Relaxed structures: Fm-3m ZrO2(111) on Fm-3m SrSe(100)

5 cells of ZrO2(111) on 3 of SrSe(100), with [1-21] along [001]; the film is strained by +4.4% and +0.5% in the plane and −2.2% along its normal. The learned potential PET-MAD placed the film on the substrate, for up to three pairs of terminations. DFT then relaxed up to 6 Å on each side of the interface, with the rest of the substrate held and the rest of the film rigid, and the same atoms of each slab alone.

The interface (70 O, 18 Se, 18 Sr and 35 Zr atoms), relaxed in r2SCAN+rVV10:
141
Lattice="4.4203 4.4203 0 -8.8405 4.4203 0 0 0 50.4" pbc="T T F"
Se 0.001 0.004 6.708
Se -4.42 4.424 6.708
Se 0.001 4.425 6.708
Sr -2.209 2.214 6.79
Sr 2.212 2.214 6.79
Sr -2.209 6.634 6.79
Sr 0.005 0.005 9.828
Sr -4.415 4.425 9.828
Sr 0.005 4.425 9.828
Se -2.21 2.214 9.853
Se 2.211 2.214 9.853
Se -2.21 6.634 9.853
Se 0 0 12.964
Sr -2.21 2.21 12.964
Sr 2.21 2.21 12.964
Se -4.42 4.42 12.964
Se 0 4.42 12.964
Sr -2.21 6.63 12.964
Sr 0 0 16.089
Se -2.21 2.21 16.089
Se 2.21 2.21 16.089
Sr -4.42 4.42 16.089
Sr 0 4.42 16.089
Se -2.21 6.63 16.089
Sr -2.202 2.207 19.194
Se -4.427 4.43 19.184
Se 0.027 4.401 19.228
Sr -6.642 6.601 19.235
Sr -2.201 6.623 19.223
Se -4.431 8.813 19.196
Se -2.158 2.195 22.244
Sr -4.346 4.436 22.285
Se -2.254 6.696 22.338
Sr -4.438 8.814 22.298
Sr 0.077 4.458 22.366
Se -6.63 6.486 22.658
O 0.068 0.284 24.748
O 1.005 4.189 24.698
O -4.311 4.941 24.7
O -1.21 6.169 25.224
O -2.197 2.733 25.347
Zr -7.083 5.836 25.47
Zr 2.624 5.12 25.578
Zr -3.381 6.58 25.693
Zr -4.269 3.218 25.83
Zr -0.728 4.217 25.944
O -6.466 4.017 26.175
O -5.523 7.041 26.158
O 0.226 2.354 26.448
O -2.83 4.838 26.658
O 0.783 5.572 26.737
O 3.145 4.905 27.594
O -3.482 6.993 27.768
O -4.513 3.272 27.887
O -0.866 4.015 28.028
O -6.963 5.837 28.074
Zr -0.102 1.982 28.546
Zr -5.488 7.37 28.529
Zr -6.485 3.894 28.6
Zr -2.915 4.574 28.703
Zr 0.483 5.579 28.723
O 1.342 3.637 29.248
O -2.394 2.566 29.291
O -4.842 5.335 29.318
O -1.468 6.141 29.325
O -8.498 4.393 29.402
O -0.26 2.012 30.796
O -6.448 3.78 30.796
O -2.912 4.664 30.796
O 0.624 5.548 30.796
O -5.564 7.316 30.796
Zr -2.318 2.607 31.496
Zr 1.218 3.491 31.496
Zr -8.507 4.375 31.496
Zr -4.97 5.259 31.496
Zr -1.434 6.143 31.496
O -4.375 3.2 32.197
O -0.839 4.083 32.197
O 2.697 4.968 32.197
O -7.027 5.852 32.197
O -3.491 6.736 32.197
O -2.323 2.601 33.663
O 1.213 3.485 33.663
O -8.511 4.369 33.663
O -4.975 5.253 33.663
O -1.439 6.137 33.663
Zr -4.381 3.196 34.364
Zr -0.845 4.08 34.364
Zr 2.691 4.965 34.364
Zr -7.033 5.849 34.364
Zr -3.497 6.733 34.364
O -0.25 2.021 35.065
O -6.438 3.789 35.065
O -2.902 4.673 35.065
O 0.634 5.557 35.065
O -5.554 7.325 35.065
O -4.386 3.19 36.531
O -0.849 4.074 36.531
O 2.687 4.959 36.531
O -7.038 5.843 36.531
O -3.501 6.727 36.531
Zr -0.255 2.018 37.231
Zr -6.444 3.786 37.231
Zr -2.908 4.67 37.231
Zr 0.629 5.554 37.231
Zr -5.56 7.322 37.231
O -2.313 2.61 37.932
O 1.224 3.494 37.932
O -8.501 4.378 37.932
O -4.965 5.262 37.932
O -1.429 6.146 37.932
O -0.281 1.989 39.405
O -6.469 3.757 39.405
O -2.933 4.641 39.405
O 0.603 5.525 39.405
O -5.585 7.293 39.405
Zr -2.353 2.578 40.098
Zr 1.183 3.462 40.098
Zr -8.541 4.346 40.098
Zr -5.005 5.23 40.098
Zr -1.469 6.114 40.098
O -4.404 3.168 40.81
O -0.868 4.052 40.81
O 2.668 4.936 40.81
O -7.057 5.82 40.81
O -3.521 6.704 40.81
O -2.397 2.526 42.213
O 1.139 3.41 42.213
O -8.586 4.294 42.213
O -5.049 5.178 42.213
O -1.513 6.062 42.213
Zr -4.39 3.187 42.916
Zr -0.854 4.071 42.916
Zr 2.682 4.955 42.916
Zr -7.042 5.839 42.916
Zr -3.506 6.723 42.916
O -0.347 1.919 43.676
O -6.535 3.687 43.676
O -2.999 4.571 43.676
O 0.537 5.455 43.676
O -5.651 7.223 43.676

The strained slab of Fm-3m ZrO2(111) alone (70 O and 35 Zr atoms), relaxed in r2SCAN+rVV10:
105
Lattice="4.4203 4.4203 0 -8.8405 4.4203 0 0 0 32" pbc="T T F"
O 0.301 0.406 6.609
O -1.394 6.51 6.676
O 1.348 3.549 6.837
O -2.28 2.634 6.85
O -4.883 5.22 6.899
Zr -4.304 3.193 7.452
Zr 2.832 4.969 7.484
Zr -6.995 5.876 7.519
Zr -3.342 6.622 7.604
Zr -0.702 3.974 7.654
O -2.637 4.795 8.221
O -5.315 7.441 8.18
O -0.172 2.111 8.319
O -6.668 3.884 8.305
O 0.546 5.568 8.268
O -4.346 3.326 9.539
O 2.72 4.969 9.614
O -6.943 5.972 9.632
O -3.479 6.641 9.736
O -0.823 4.033 9.764
Zr -5.496 7.355 10.323
Zr -0.208 2.027 10.415
Zr -6.381 3.814 10.367
Zr -2.877 4.68 10.381
Zr 0.674 5.541 10.371
O -8.437 4.418 11.035
O -1.346 6.202 11.039
O -2.323 2.581 11.075
O 1.265 3.53 11.084
O -4.96 5.237 11.104
O -0.252 1.999 12.542
O -6.441 3.767 12.542
O -2.905 4.651 12.542
O 0.631 5.535 12.542
O -5.557 7.303 12.542
Zr -2.311 2.595 13.242
Zr 1.226 3.478 13.242
Zr -8.499 4.363 13.242
Zr -4.963 5.247 13.242
Zr -1.427 6.131 13.242
O -4.368 3.187 13.943
O -0.832 4.071 13.943
O 2.704 4.955 13.943
O -7.02 5.839 13.943
O -3.484 6.723 13.943
O -2.315 2.588 15.409
O 1.221 3.472 15.409
O -8.504 4.357 15.409
O -4.967 5.241 15.409
O -1.431 6.125 15.409
Zr -4.373 3.184 16.11
Zr -0.837 4.068 16.11
Zr 2.699 4.952 16.11
Zr -7.026 5.836 16.11
Zr -3.489 6.72 16.11
O -0.242 2.008 16.811
O -6.431 3.776 16.811
O -2.894 4.66 16.811
O 0.642 5.544 16.811
O -5.547 7.312 16.811
O -4.378 3.178 18.277
O -0.842 4.062 18.277
O 2.694 4.946 18.277
O -7.03 5.83 18.277
O -3.494 6.714 18.277
Zr -0.248 2.005 18.977
Zr -6.436 3.773 18.977
Zr -2.9 4.657 18.977
Zr 0.636 5.541 18.977
Zr -5.552 7.309 18.977
O -2.305 2.598 19.679
O 1.231 3.482 19.679
O -8.493 4.366 19.679
O -4.957 5.25 19.679
O -1.421 6.134 19.679
O -0.274 1.976 21.151
O -6.462 3.744 21.151
O -2.926 4.628 21.151
O 0.611 5.512 21.151
O -5.578 7.28 21.151
Zr -2.346 2.565 21.845
Zr 1.191 3.449 21.845
Zr -8.534 4.333 21.845
Zr -4.998 5.217 21.845
Zr -1.462 6.101 21.845
O -4.397 3.155 22.556
O -0.861 4.039 22.556
O 2.675 4.923 22.556
O -7.049 5.808 22.556
O -3.513 6.692 22.556
O -2.39 2.513 23.959
O 1.147 3.397 23.959
O -5.042 5.165 23.959
O -1.506 6.049 23.959
O -4.158 8.701 23.959
Zr -4.383 3.175 24.662
Zr -0.846 4.058 24.662
Zr 2.69 4.943 24.662
Zr -7.035 5.827 24.662
Zr -3.498 6.711 24.662
O -0.339 1.907 25.422
O -6.528 3.675 25.422
O -2.992 4.559 25.422
O 0.545 5.443 25.422
O -5.644 7.211 25.422
